Relaxed structures from a DFT study of Cl at the Σ5 (310)[001] symmetric tilt grain boundary in bcc Mo

They can include metastable forms and reference structures, such as a clean host or a free molecule. Learned potentials proposed many of the starting structures, and made any amorphous part.

A periodic cell (ClMo130), relaxed in r2SCAN with the first 15 atoms held:
131
Lattice="7.8769 4.9818 0 -7.8769 4.9818 0 0 0 26.3914" pbc="T T T"
Mo -4.726 4.444 0
Mo -1.575 4.444 0
Mo 1.575 4.444 0
Mo 4.726 4.444 0
Mo 0 9.426 0
Mo -1.998 1.502 1.194
Mo 1.153 1.502 1.194
Mo -3.573 6.484 1.194
Mo -0.422 6.484 1.194
Mo 2.728 6.484 1.194
Mo -1.153 1.502 25.198
Mo 1.998 1.502 25.198
Mo -2.728 6.484 25.198
Mo 0.422 6.484 25.198
Mo 3.573 6.484 25.198
Mo -3.471 3.496 2.102
Mo -0.32 3.497 2.099
Mo 2.83 3.497 2.099
Mo -1.895 8.479 2.101
Mo 1.256 8.478 2.099
Mo -0.342 0.488 3.095
Mo -5.069 5.469 3.094
Mo -1.917 5.468 3.096
Mo 1.233 5.469 3.097
Mo 4.383 5.467 3.095
Mo -1.913 2.496 4.095
Mo 1.239 2.498 4.095
Mo -3.487 7.479 4.098
Mo -0.335 7.48 4.096
Mo 2.814 7.479 4.1
Mo -6.639 4.48 5.072
Mo -3.488 4.481 5.075
Mo -0.337 4.484 5.076
Mo 2.813 4.483 5.075
Mo 5.963 4.481 5.078
Mo -0.341 1.493 6.066
Mo -5.065 6.473 6.061
Mo -1.915 6.475 6.064
Mo 1.235 6.475 6.068
Mo 4.385 6.474 6.063
Mo -5.071 3.491 7.078
Mo -1.923 3.497 7.066
Mo 1.233 3.493 7.069
Mo 4.386 3.495 7.066
Mo -0.342 8.469 7.068
Mo -6.646 5.474 8.031
Mo -3.494 5.482 8.045
Mo -0.343 5.482 8.062
Mo 2.806 5.486 8.059
Mo 5.959 5.482 8.054
Mo -3.492 2.486 9.036
Mo -0.344 2.484 9.031
Mo 2.815 2.493 9.024
Mo -1.917 7.465 9.037
Mo 1.232 7.473 9.045
Mo 1.226 4.507 10.039
Mo 4.38 4.499 10.047
Mo -0.372 9.456 10.041
Mo -5.076 4.487 10.065
Mo -1.915 4.488 10.054
Mo 1.223 1.443 10.886
Mo -1.93 1.496 11.016
Mo -3.456 6.445 10.996
Mo 2.799 6.478 11.046
Mo -0.326 6.489 11.054
Mo 2.79 3.557 11.935
Mo -3.576 3.477 11.975
Mo -0.451 3.541 11.953
Mo -2.044 8.435 12.003
Mo 1.126 8.467 12.001
Mo -0.357 0.528 13.048
Cl 1.578 1.883 13.198
Mo 1.578 5.548 13.196
Mo -1.509 5.567 13.215
Mo 4.664 5.567 13.175
Mo -4.362 5.515 13.339
Mo -2.68 3.454 14.392
Mo 3.602 3.54 14.441
Mo -1.149 8.46 14.42
Mo 2.028 8.463 14.393
Mo 0.364 3.554 14.457
Mo 0.354 6.479 15.346
Mo 3.481 6.49 15.339
Mo -1.266 1.465 15.394
Mo -2.792 6.48 15.377
Mo 1.93 1.444 15.509
Mo -1.229 4.503 16.344
Mo 5.066 4.491 16.337
Mo 0.351 9.471 16.328
Mo -4.353 4.476 16.351
Mo 1.924 4.508 16.354
Mo 1.92 7.474 17.348
Mo -2.808 2.485 17.354
Mo 0.338 2.494 17.368
Mo 3.497 2.486 17.362
Mo -1.234 7.47 17.356
Mo -2.805 5.483 18.34
Mo 0.347 5.487 18.335
Mo 3.498 5.484 18.332
Mo 6.648 5.484 18.349
Mo -5.955 5.474 18.363
Mo -4.384 3.489 19.325
Mo -1.236 3.496 19.326
Mo 1.918 3.494 19.324
Mo 5.075 3.498 19.326
Mo 0.345 8.474 19.315
Mo 0.337 1.492 20.33
Mo -4.386 6.476 20.327
Mo -1.235 6.474 20.329
Mo 1.915 6.475 20.324
Mo 5.064 6.476 20.327
Mo -5.962 4.479 21.322
Mo -2.81 4.482 21.315
Mo 0.34 4.483 21.317
Mo 3.491 4.485 21.317
Mo 6.641 4.48 21.318
Mo -1.238 2.497 22.295
Mo 1.912 2.498 22.297
Mo -2.812 7.479 22.297
Mo 0.339 7.48 22.292
Mo 3.488 7.481 22.297
Mo 0.342 0.487 23.298
Mo -4.384 5.47 23.298
Mo -1.233 5.468 23.297
Mo 1.918 5.47 23.295
Mo 5.067 5.468 23.296
Mo -2.831 3.496 24.294
Mo 0.319 3.497 24.294
Mo 3.47 3.497 24.293
Mo -1.256 8.478 24.292
Mo 1.894 8.478 24.295

A periodic cell (ClMo130), relaxed in r2SCAN with the first 15 atoms held:
131
Lattice="7.8769 4.9818 0 -7.8769 4.9818 0 0 0 26.3914" pbc="T T T"
Mo -4.726 4.444 0
Mo -1.575 4.444 0
Mo 1.575 4.444 0
Mo 4.726 4.444 0
Mo 0 9.426 0
Mo -1.998 1.502 1.194
Mo 1.153 1.502 1.194
Mo -3.573 6.484 1.194
Mo -0.422 6.484 1.194
Mo 2.728 6.484 1.194
Mo -1.153 1.502 25.198
Mo 1.998 1.502 25.198
Mo -2.728 6.484 25.198
Mo 0.422 6.484 25.198
Mo 3.573 6.484 25.198
Mo -3.481 3.496 2.099
Mo -0.329 3.495 2.097
Mo 2.822 3.496 2.097
Mo -1.905 8.478 2.1
Mo 1.246 8.478 2.1
Mo -0.357 0.485 3.094
Mo -5.083 5.469 3.091
Mo -1.932 5.467 3.095
Mo 1.218 5.467 3.095
Mo 4.37 5.466 3.093
Mo -1.934 2.494 4.094
Mo 1.218 2.495 4.097
Mo -3.508 7.478 4.097
Mo -0.358 7.477 4.096
Mo 2.792 7.479 4.095
Mo -6.669 4.48 5.073
Mo -3.515 4.479 5.073
Mo -0.365 4.482 5.069
Mo 2.785 4.482 5.073
Mo 5.934 4.482 5.075
Mo -0.374 1.491 6.062
Mo -5.1 6.471 6.058
Mo -1.95 6.476 6.062
Mo 1.202 6.472 6.065
Mo 4.352 6.47 6.061
Mo -5.11 3.489 7.068
Mo -1.958 3.492 7.057
Mo 1.196 3.488 7.067
Mo 4.34 3.491 7.07
Mo -0.382 8.47 7.064
Mo -6.693 5.474 8.043
Mo -3.536 5.475 8.041
Mo -0.383 5.475 8.053
Mo 2.76 5.481 8.057
Mo 5.905 5.483 8.052
Mo -3.56 2.484 9.021
Mo -0.385 2.488 9.026
Mo 2.757 2.482 9.024
Mo -1.973 7.477 9.031
Mo 1.171 7.47 9.037
Mo -5.137 4.473 10.027
Mo -1.967 4.49 10.027
Mo 1.2 4.503 10.033
Mo -0.445 9.463 10.044
Mo 4.315 4.479 10.068
Mo -2.043 1.547 10.963
Mo 1.178 1.48 10.951
Mo -3.508 6.435 10.98
Mo -0.378 6.459 11.01
Mo 2.746 6.487 11.047
Mo -3.631 3.534 11.951
Mo -0.397 3.53 11.962
Mo 2.697 3.46 11.991
Mo 0.991 8.409 11.98
Mo -2.108 8.389 12.051
Mo -0.696 0.874 12.96
Cl -6.294 5.446 13.192
Mo 1.579 5.545 13.196
Mo -1.364 5.572 13.241
Mo 4.523 5.569 13.153
Mo -4.016 5.861 13.437
Mo -2.61 3.405 14.341
Mo 0.463 3.461 14.4
Mo 3.552 3.528 14.431
Mo 2.164 8.409 14.414
Mo -1.093 8.514 14.443
Mo 0.409 6.489 15.346
Mo -1.215 1.454 15.412
Mo 1.976 1.481 15.441
Mo -2.677 6.528 15.435
Mo 3.533 6.462 15.382
Mo -4.278 4.484 16.348
Mo -1.161 4.479 16.326
Mo 1.954 4.503 16.359
Mo 5.121 4.491 16.366
Mo 0.415 9.456 16.366
Mo -2.751 2.495 17.361
Mo 0.397 2.482 17.367
Mo 3.538 2.49 17.366
Mo -1.165 7.468 17.372
Mo 1.982 7.471 17.355
Mo -5.907 5.475 18.35
Mo -2.75 5.482 18.343
Mo 0.396 5.481 18.336
Mo 3.539 5.476 18.34
Mo 6.691 5.476 18.353
Mo -4.342 3.489 19.328
Mo -1.188 3.492 19.323
Mo 1.956 3.489 19.325
Mo 5.11 3.493 19.336
Mo 0.385 8.471 19.325
Mo 0.376 1.489 20.334
Mo -4.35 6.474 20.331
Mo -1.2 6.47 20.334
Mo 1.949 6.471 20.328
Mo 5.102 6.476 20.331
Mo -5.931 4.479 21.32
Mo -2.781 4.481 21.318
Mo 0.369 4.482 21.319
Mo 3.518 4.482 21.323
Mo 6.668 4.479 21.319
Mo -1.215 2.496 22.296
Mo 1.935 2.496 22.295
Mo -2.791 7.477 22.298
Mo 0.362 7.48 22.297
Mo 3.512 7.478 22.297
Mo 0.357 0.487 23.301
Mo -4.369 5.467 23.299
Mo -1.218 5.466 23.3
Mo 1.933 5.468 23.297
Mo 5.083 5.467 23.297
Mo -2.822 3.494 24.294
Mo 0.329 3.495 24.295
Mo 3.48 3.495 24.296
Mo -1.245 8.477 24.295
Mo 1.905 8.477 24.295

A periodic cell (ClMo129), relaxed in r2SCAN with the first 15 atoms held:
130
Lattice="7.8769 4.9818 0 -7.8769 4.9818 0 0 0 26.3914" pbc="T T T"
Mo -4.726 4.444 0
Mo -1.575 4.444 0
Mo 1.575 4.444 0
Mo 4.726 4.444 0
Mo 0 9.426 0
Mo -1.998 1.502 1.194
Mo 1.153 1.502 1.194
Mo -3.573 6.484 1.194
Mo -0.422 6.484 1.194
Mo 2.728 6.484 1.194
Mo -1.153 1.502 25.198
Mo 1.998 1.502 25.198
Mo -2.728 6.484 25.198
Mo 0.422 6.484 25.198
Mo 3.573 6.484 25.198
Mo -3.466 3.494 2.113
Mo -0.314 3.495 2.115
Mo 2.836 3.496 2.117
Mo -1.891 8.477 2.113
Mo 1.26 8.478 2.116
Mo -0.333 0.481 3.11
Mo -5.058 5.463 3.109
Mo -1.907 5.465 3.114
Mo 1.244 5.462 3.109
Mo 4.393 5.463 3.113
Mo -1.896 2.488 4.115
Mo 1.254 2.49 4.12
Mo -3.474 7.47 4.122
Mo -0.322 7.468 4.119
Mo 2.83 7.469 4.118
Mo -6.618 4.473 5.107
Mo -3.469 4.47 5.101
Mo -0.317 4.471 5.103
Mo 2.833 4.471 5.112
Mo 5.983 4.469 5.1
Mo -0.318 1.475 6.093
Mo -5.04 6.458 6.093
Mo -1.892 6.459 6.107
Mo 1.259 6.457 6.088
Mo 4.409 6.458 6.101
Mo -5.041 3.468 7.107
Mo -1.891 3.471 7.095
Mo 1.267 3.473 7.111
Mo 4.411 3.474 7.107
Mo -0.315 8.451 7.095
Mo -6.618 5.453 8.1
Mo -3.469 5.46 8.089
Mo -0.307 5.465 8.09
Mo 2.85 5.463 8.111
Mo 5.987 5.453 8.096
Mo -3.457 2.46 9.083
Mo -0.307 2.468 9.063
Mo 2.855 2.465 9.087
Mo 1.269 7.437 9.079
Mo -1.857 7.458 9.092
Mo -5.029 4.463 10.08
Mo -1.887 4.479 10.081
Mo 1.253 4.484 10.099
Mo 4.434 4.451 10.12
Mo -0.319 9.441 10.073
Mo 1.276 1.445 11.046
Mo -1.829 1.476 11.031
Mo -3.395 6.43 11.049
Mo -0.282 6.449 11.085
Mo 2.867 6.437 11.097
Mo -3.54 3.46 11.994
Mo -0.421 3.456 12.007
Mo 1.19 8.468 11.973
Mo 2.555 3.399 12.052
Cl 5.061 3.424 12.385
Mo 0.066 0.582 13.22
Mo -4.69 5.513 13.224
Mo -1.581 5.469 13.181
Mo 1.568 5.539 13.228
Mo 4.819 5.758 13.271
Mo -1.221 8.443 14.258
Mo -2.757 3.496 14.409
Mo 0.385 3.502 14.413
Mo 1.99 8.481 14.386
Mo 3.5 3.51 14.456
Mo -1.289 1.49 15.299
Mo 1.866 1.5 15.304
Mo -2.872 6.463 15.32
Mo 0.27 6.502 15.271
Mo 3.443 6.483 15.321
Mo -4.421 4.509 16.318
Mo -1.256 4.512 16.321
Mo 1.887 4.515 16.316
Mo 5.055 4.5 16.302
Mo 0.304 9.481 16.275
Mo -2.843 2.495 17.316
Mo 0.31 2.495 17.317
Mo 3.458 2.5 17.318
Mo -1.265 7.495 17.28
Mo 1.874 7.485 17.313
Mo -5.99 5.498 18.295
Mo -2.838 5.495 18.297
Mo 0.311 5.502 18.296
Mo 3.463 5.496 18.301
Mo 6.616 5.492 18.29
Mo -4.413 3.503 19.294
Mo -1.263 3.503 19.294
Mo 1.886 3.504 19.291
Mo 5.043 3.501 19.285
Mo 0.314 8.488 19.28
Mo 0.314 1.501 20.298
Mo -4.412 6.484 20.298
Mo -1.26 6.487 20.286
Mo 1.889 6.484 20.298
Mo 5.042 6.483 20.299
Mo -5.984 4.491 21.289
Mo -2.832 4.492 21.291
Mo 0.32 4.492 21.291
Mo 3.471 4.492 21.292
Mo 6.62 4.49 21.288
Mo -1.254 2.504 22.276
Mo 1.897 2.505 22.275
Mo -2.829 7.487 22.275
Mo 0.321 7.487 22.272
Mo 3.472 7.487 22.276
Mo 0.33 0.493 23.281
Mo -4.396 5.475 23.281
Mo -1.245 5.476 23.277
Mo 1.906 5.475 23.281
Mo 5.056 5.475 23.281
Mo -2.837 3.502 24.28
Mo 0.314 3.502 24.28
Mo 3.465 3.501 24.279
Mo -1.262 8.483 24.279
Mo 1.889 8.483 24.279

A periodic cell (ClMo129), relaxed in r2SCAN with the first 15 atoms held:
130
Lattice="7.8769 4.9818 0 -7.8769 4.9818 0 0 0 26.3914" pbc="T T T"
Mo -4.726 4.444 0
Mo -1.575 4.444 0
Mo 1.575 4.444 0
Mo 4.726 4.444 0
Mo 0 9.426 0
Mo -1.998 1.502 1.194
Mo 1.153 1.502 1.194
Mo -3.573 6.484 1.194
Mo -0.422 6.484 1.194
Mo 2.728 6.484 1.194
Mo -1.153 1.502 25.198
Mo 1.998 1.502 25.198
Mo -2.728 6.484 25.198
Mo 0.422 6.484 25.198
Mo 3.573 6.484 25.198
Mo -3.477 3.499 2.112
Mo -0.327 3.499 2.114
Mo 2.823 3.499 2.114
Mo -1.903 8.48 2.111
Mo 1.248 8.481 2.113
Mo -0.35 0.489 3.11
Mo -5.076 5.47 3.111
Mo -1.926 5.471 3.109
Mo 1.225 5.47 3.109
Mo 4.376 5.471 3.11
Mo -1.924 2.498 4.114
Mo 1.226 2.498 4.116
Mo -3.5 7.481 4.115
Mo -0.349 7.481 4.116
Mo 2.802 7.479 4.115
Mo -6.654 4.486 5.1
Mo -3.504 4.484 5.098
Mo -0.351 4.483 5.101
Mo 2.798 4.484 5.102
Mo 5.949 4.485 5.098
Mo -0.36 1.495 6.096
Mo -5.088 6.478 6.095
Mo -1.935 6.476 6.088
Mo 1.215 6.476 6.091
Mo 4.364 6.475 6.091
Mo -5.094 3.492 7.094
Mo -1.942 3.491 7.099
Mo 1.206 3.496 7.101
Mo 4.359 3.495 7.1
Mo -0.367 8.474 7.101
Mo -6.672 5.486 8.098
Mo -3.524 5.481 8.079
Mo -0.37 5.482 8.088
Mo 2.777 5.479 8.095
Mo 5.935 5.483 8.092
Mo -3.526 2.481 9.066
Mo -0.365 2.492 9.089
Mo 2.784 2.486 9.087
Mo -1.942 7.468 9.076
Mo 1.204 7.473 9.068
Mo -5.122 4.49 10.082
Mo -2.009 4.482 10.06
Mo 1.176 4.503 10.104
Mo 4.353 4.5 10.084
Mo -0.383 9.479 10.083
Mo -0.422 6.442 11.041
Mo -3.542 6.476 11.05
Mo -1.916 1.51 11.087
Mo 1.204 1.501 11.085
Mo 2.789 6.461 11.077
Mo -3.643 3.446 12.019
Mo 2.702 3.493 12.004
Mo -0.552 3.563 12.041
Mo 1.106 8.448 11.994
Mo -2.035 8.516 11.999
Mo -0.002 0.553 13.168
Mo -4.795 5.503 13.158
Mo 1.672 5.515 13.23
Mo 4.712 5.549 13.199
Cl -0.999 5.679 13.295
Mo -2.598 3.573 14.334
Mo 0.526 3.369 14.406
Mo 3.644 3.431 14.368
Mo -1.131 8.548 14.422
Mo 2.007 8.459 14.374
Mo -1.235 1.495 15.311
Mo 1.932 1.46 15.317
Mo -2.747 6.42 15.29
Mo 3.511 6.482 15.297
Mo 0.363 6.444 15.389
Mo -4.319 4.485 16.284
Mo 1.977 4.466 16.318
Mo 5.102 4.49 16.302
Mo 0.376 9.464 16.319
Mo -1.162 4.453 16.357
Mo -2.788 2.477 17.303
Mo 0.383 2.46 17.333
Mo 3.542 2.467 17.297
Mo -1.209 7.452 17.317
Mo 1.95 7.458 17.312
Mo -5.922 5.464 18.296
Mo -2.779 5.472 18.303
Mo 0.381 5.468 18.322
Mo 3.523 5.469 18.294
Mo 6.671 5.47 18.304
Mo -4.358 3.485 19.294
Mo -1.209 3.48 19.294
Mo 1.943 3.481 19.302
Mo 5.093 3.483 19.29
Mo 0.366 8.466 19.292
Mo 0.361 1.483 20.303
Mo -4.366 6.47 20.295
Mo -1.215 6.467 20.303
Mo 1.939 6.471 20.3
Mo 5.086 6.467 20.296
Mo -5.944 4.477 21.292
Mo -2.795 4.475 21.29
Mo 0.357 4.475 21.296
Mo 3.507 4.478 21.291
Mo 6.657 4.477 21.295
Mo -1.224 2.493 22.278
Mo 1.928 2.49 22.278
Mo -2.8 7.473 22.276
Mo 0.35 7.474 22.276
Mo 3.503 7.474 22.277
Mo 0.35 0.484 23.283
Mo -4.376 5.467 23.281
Mo -1.226 5.467 23.285
Mo 1.926 5.465 23.283
Mo 5.076 5.466 23.282
Mo -2.824 3.496 24.281
Mo 0.326 3.496 24.282
Mo 3.478 3.496 24.28
Mo -1.248 8.479 24.282
Mo 1.903 8.477 24.28

A periodic cell (ClMo130), relaxed in r2SCAN with the first 15 atoms held:
131
Lattice="7.8769 4.9818 0 -7.8769 4.9818 0 0 0 26.3914" pbc="T T T"
Mo -4.726 4.444 0
Mo -1.575 4.444 0
Mo 1.575 4.444 0
Mo 4.726 4.444 0
Mo 0 9.426 0
Mo -1.998 1.502 1.194
Mo 1.153 1.502 1.194
Mo -3.573 6.484 1.194
Mo -0.422 6.484 1.194
Mo 2.728 6.484 1.194
Mo -1.153 1.502 25.198
Mo 1.998 1.502 25.198
Mo -2.728 6.484 25.198
Mo 0.422 6.484 25.198
Mo 3.573 6.484 25.198
Mo -3.476 3.484 2.098
Mo -0.322 3.484 2.096
Mo 2.829 3.487 2.099
Mo -1.899 8.468 2.102
Mo 1.25 8.466 2.099
Mo -0.344 0.466 3.096
Mo -5.071 5.449 3.091
Mo -1.92 5.448 3.088
Mo 4.382 5.446 3.092
Mo 1.23 5.45 3.098
Mo -1.913 2.467 4.095
Mo 1.237 2.468 4.097
Mo 2.811 7.449 4.096
Mo -3.489 7.453 4.098
Mo -0.339 7.451 4.1
Mo -6.642 4.446 5.075
Mo -3.49 4.446 5.074
Mo -0.34 4.445 5.067
Mo 2.812 4.447 5.078
Mo 5.964 4.452 5.085
Mo -0.344 1.45 6.073
Mo -5.071 6.431 6.062
Mo -1.913 6.436 6.055
Mo 1.234 6.431 6.079
Mo 4.384 6.428 6.065
Mo -5.073 3.433 7.052
Mo -1.922 3.431 7.061
Mo 1.23 3.439 7.066
Mo 4.382 3.445 7.076
Mo -0.342 8.421 7.071
Mo -3.498 5.422 8.026
Mo -0.342 5.415 8.025
Mo -6.661 5.422 8.055
Mo 2.811 5.431 8.059
Mo 5.964 5.418 8.088
Mo -3.481 2.4 9.038
Mo 2.799 2.438 9.031
Mo -1.939 7.418 9.03
Mo -0.339 2.417 9.053
Mo 1.218 7.41 9.075
Mo -5.07 4.389 9.91
Mo -1.924 4.385 10.013
Mo 1.243 4.412 10.041
Mo 4.352 4.445 10.071
Mo -0.388 9.383 10.082
Mo -0.396 6.303 10.918
Mo -3.466 6.375 10.949
Mo 1.261 1.462 11.007
Mo 2.833 6.391 11.033
Mo -1.88 1.414 11.074
Mo -3.448 3.482 11.933
Mo 2.727 3.405 12.031
Mo -0.405 3.471 12
Mo -2.189 8.359 12.088
Cl -5.731 4.502 12.213
Mo 0.485 7.866 12.565
Mo -0.179 0.651 13.179
Mo 1.635 5.513 13.223
Mo -1.461 5.607 13.234
Mo 4.714 5.59 13.218
Mo -4.206 5.908 13.444
Mo -2.703 3.547 14.41
Mo 0.415 3.526 14.417
Mo 3.547 3.587 14.457
Mo -1.233 8.573 14.483
Mo 2.01 8.571 14.518
Mo -1.249 1.554 15.345
Mo 0.345 6.552 15.345
Mo 3.475 6.568 15.339
Mo 1.931 1.587 15.371
Mo -2.754 6.575 15.442
Mo -1.208 4.552 16.343
Mo 0.361 9.552 16.339
Mo -4.349 4.575 16.354
Mo 1.916 4.583 16.358
Mo 5.069 4.584 16.389
Mo 0.35 2.547 17.353
Mo -2.802 2.563 17.36
Mo 3.494 2.554 17.372
Mo -1.215 7.537 17.375
Mo 1.926 7.536 17.359
Mo -5.951 5.541 18.342
Mo 0.353 5.539 18.335
Mo 3.497 5.544 18.33
Mo 6.647 5.547 18.343
Mo -2.795 5.543 18.351
Mo -4.377 3.541 19.326
Mo -1.226 3.542 19.325
Mo 1.919 3.543 19.328
Mo 5.074 3.544 19.342
Mo 0.35 8.527 19.319
Mo 0.342 1.535 20.33
Mo -4.385 6.516 20.331
Mo -1.233 6.517 20.337
Mo 1.917 6.517 20.33
Mo 5.071 6.52 20.328
Mo -5.958 4.518 21.318
Mo -2.808 4.516 21.319
Mo 0.342 4.518 21.316
Mo 3.491 4.521 21.314
Mo 6.643 4.518 21.32
Mo -1.236 2.526 22.297
Mo 1.913 2.527 22.297
Mo -2.812 7.506 22.301
Mo 0.339 7.509 22.296
Mo 3.49 7.508 22.298
Mo 0.343 0.507 23.296
Mo -4.384 5.489 23.297
Mo -1.232 5.488 23.299
Mo 1.917 5.489 23.297
Mo 5.07 5.489 23.294
Mo -2.833 3.507 24.294
Mo 0.318 3.507 24.294
Mo 3.469 3.508 24.292
Mo -1.256 8.49 24.294
Mo 1.894 8.49 24.293

A periodic cell (ClMo129), relaxed in r2SCAN with the first 15 atoms held:
130
Lattice="7.8769 4.9818 0 -7.8769 4.9818 0 0 0 26.3914" pbc="T T T"
Mo -4.726 4.444 0
Mo -1.575 4.444 0
Mo 1.575 4.444 0
Mo 4.726 4.444 0
Mo 0 9.426 0
Mo -1.998 1.502 1.194
Mo 1.153 1.502 1.194
Mo -3.573 6.484 1.194
Mo -0.422 6.484 1.194
Mo 2.728 6.484 1.194
Mo -1.153 1.502 25.198
Mo 1.998 1.502 25.198
Mo -2.728 6.484 25.198
Mo 0.422 6.484 25.198
Mo 3.573 6.484 25.198
Mo -3.474 3.496 2.114
Mo -0.323 3.493 2.11
Mo 2.827 3.494 2.112
Mo -1.898 8.476 2.113
Mo 1.253 8.476 2.107
Mo -0.343 0.483 3.111
Mo -5.071 5.461 3.112
Mo -1.918 5.462 3.11
Mo 1.233 5.465 3.109
Mo 4.383 5.463 3.108
Mo -1.91 2.49 4.119
Mo 1.24 2.492 4.12
Mo -3.488 7.471 4.113
Mo -0.336 7.471 4.121
Mo 2.814 7.471 4.115
Mo -6.638 4.473 5.093
Mo -3.486 4.474 5.105
Mo -0.337 4.468 5.094
Mo 2.815 4.47 5.1
Mo 5.963 4.471 5.1
Mo -0.336 1.473 6.104
Mo -5.068 6.46 6.085
Mo -1.918 6.457 6.082
Mo 1.231 6.457 6.096
Mo 4.386 6.46 6.085
Mo -5.071 3.477 7.089
Mo -1.909 3.48 7.103
Mo 1.239 3.474 7.108
Mo 4.386 3.472 7.095
Mo -0.351 8.453 7.11
Mo -6.637 5.465 8.093
Mo -3.503 5.478 8.093
Mo -0.346 5.455 8.088
Mo 2.812 5.469 8.081
Mo 5.96 5.477 8.086
Mo -1.883 7.463 9.043
Mo -3.482 2.472 9.07
Mo -0.348 2.472 9.087
Mo 2.813 2.464 9.082
Mo 1.25 7.461 9.07
Mo -5.095 4.448 10.076
Mo -1.985 4.469 10.082
Mo 1.225 4.462 10.076
Mo 4.365 4.471 10.05
Mo -0.352 9.456 10.086
Mo -0.25 6.435 11.039
Mo 2.821 6.419 11.048
Mo -1.873 1.439 11.066
Mo 1.272 1.47 11.071
Cl -2.961 6.252 11.628
Mo -3.652 3.28 12.026
Mo -0.437 3.468 12.006
Mo 2.702 3.497 12.011
Mo -2.018 8.416 12.009
Mo 1.139 8.442 12.011
Mo -0.001 0.546 13.19
Mo -4.757 5.542 13.177
Mo 1.623 5.524 13.219
Mo 4.763 5.517 13.18
Mo -1.411 5.516 13.356
Mo -2.729 3.502 14.396
Mo 0.44 3.465 14.388
Mo 3.572 3.491 14.391
Mo -1.145 8.489 14.38
Mo 2.007 8.501 14.39
Mo -1.243 1.499 15.307
Mo 1.923 1.483 15.293
Mo -2.816 6.491 15.34
Mo 0.332 6.481 15.322
Mo 3.479 6.485 15.299
Mo -4.374 4.512 16.308
Mo -1.223 4.498 16.323
Mo 1.925 4.499 16.314
Mo 5.077 4.511 16.307
Mo 0.351 9.486 16.312
Mo -2.809 2.495 17.311
Mo 0.339 2.496 17.318
Mo 3.492 2.502 17.319
Mo -1.232 7.478 17.317
Mo 1.919 7.476 17.317
Mo -5.961 5.494 18.297
Mo -2.807 5.488 18.307
Mo 0.346 5.493 18.302
Mo 3.493 5.492 18.299
Mo 6.642 5.49 18.297
Mo -4.386 3.499 19.289
Mo -1.236 3.496 19.295
Mo 1.915 3.499 19.294
Mo 5.066 3.5 19.292
Mo 0.341 8.482 19.296
Mo 0.338 1.497 20.302
Mo -4.389 6.48 20.301
Mo -1.237 6.48 20.3
Mo 1.913 6.479 20.304
Mo 5.063 6.48 20.299
Mo -5.965 4.487 21.292
Mo -2.813 4.488 21.296
Mo 0.339 4.488 21.294
Mo 3.489 4.488 21.293
Mo 6.639 4.488 21.293
Mo -1.24 2.502 22.277
Mo 1.911 2.501 22.277
Mo -2.816 7.484 22.278
Mo 0.335 7.483 22.278
Mo 3.486 7.484 22.276
Mo 0.34 0.49 23.283
Mo -4.387 5.473 23.283
Mo -1.237 5.472 23.283
Mo 1.915 5.472 23.283
Mo 5.066 5.473 23.282
Mo -2.831 3.499 24.283
Mo 0.319 3.499 24.281
Mo 3.47 3.5 24.281
Mo -1.257 8.482 24.281
Mo 1.896 8.481 24.28
